Relaxed crystal structures

NaZr4Se8 (R-3m), relaxed in r2SCAN+rVV10:
{"group": "R-3m", "cell": {"a": 7.563, "c": 20.622}, "sites": [["Na", "3a", 0, 0, 0], ["Zr", "3b", 0, 0, 0.5], ["Zr", "9d", 0.5, 0, 0.5], ["Se", "6c", 0, 0, 0.2435], ["Se", "18h", 0.1647, 0.8353, 0.5772]]}

KZr4Te8 (R-3m), relaxed in r2SCAN+rVV10:
{"group": "R-3m", "cell": {"a": 8.026, "c": 25.433}, "sites": [["K", "3a", 0, 0, 0], ["Zr", "3b", 0, 0, 0.5], ["Zr", "9d", 0.5, 0, 0.5], ["Te", "6c", 0, 0, 0.2362], ["Te", "18h", 0.1647, 0.8353, 0.5693]]}

SrZr4Se8 (R-3m), relaxed in r2SCAN+rVV10:
{"group": "R-3m", "cell": {"a": 7.556, "c": 21.859}, "sites": [["Sr", "3a", 0, 0, 0], ["Zr", "3b", 0, 0, 0.5], ["Zr", "9d", 0.5, 0, 0.5], ["Se", "6c", 0, 0, 0.2393], ["Se", "18h", 0.1636, 0.8364, 0.5737]]}

LiHf4Se8 (R-3m), relaxed in r2SCAN+rVV10:
{"group": "R-3m", "cell": {"a": 7.466, "c": 19.277}, "sites": [["Li", "3a", 0, 0, 0], ["Hf", "3b", 0, 0, 0.5], ["Hf", "9d", 0.5, 0, 0.5], ["Se", "6c", 0, 0, 0.2481], ["Se", "18h", 0.1654, 0.8346, 0.5823]]}

PbZr4Se8 (R-3m), relaxed in r2SCAN+rVV10:
{"group": "R-3m", "cell": {"a": 7.537, "c": 21.647}, "sites": [["Pb", "3a", 0, 0, 0], ["Zr", "3b", 0, 0, 0.5], ["Zr", "9d", 0.5, 0, 0.5], ["Se", "6c", 0, 0, 0.2401], ["Se", "18h", 0.1642, 0.8358, 0.5751]]}

GaZr4Se8 (R-3m), relaxed in r2SCAN:
{"group": "R-3m", "cell": {"a": 7.564, "c": 21.225}, "sites": [["Ga", "3a", 0, 0, 0], ["Zr", "3b", 0, 0, 0.5], ["Zr", "9d", 0.5, 0, 0.5], ["Se", "6c", 0, 0, 0.2409], ["Se", "18h", 0.1664, 0.8336, 0.5759]]}
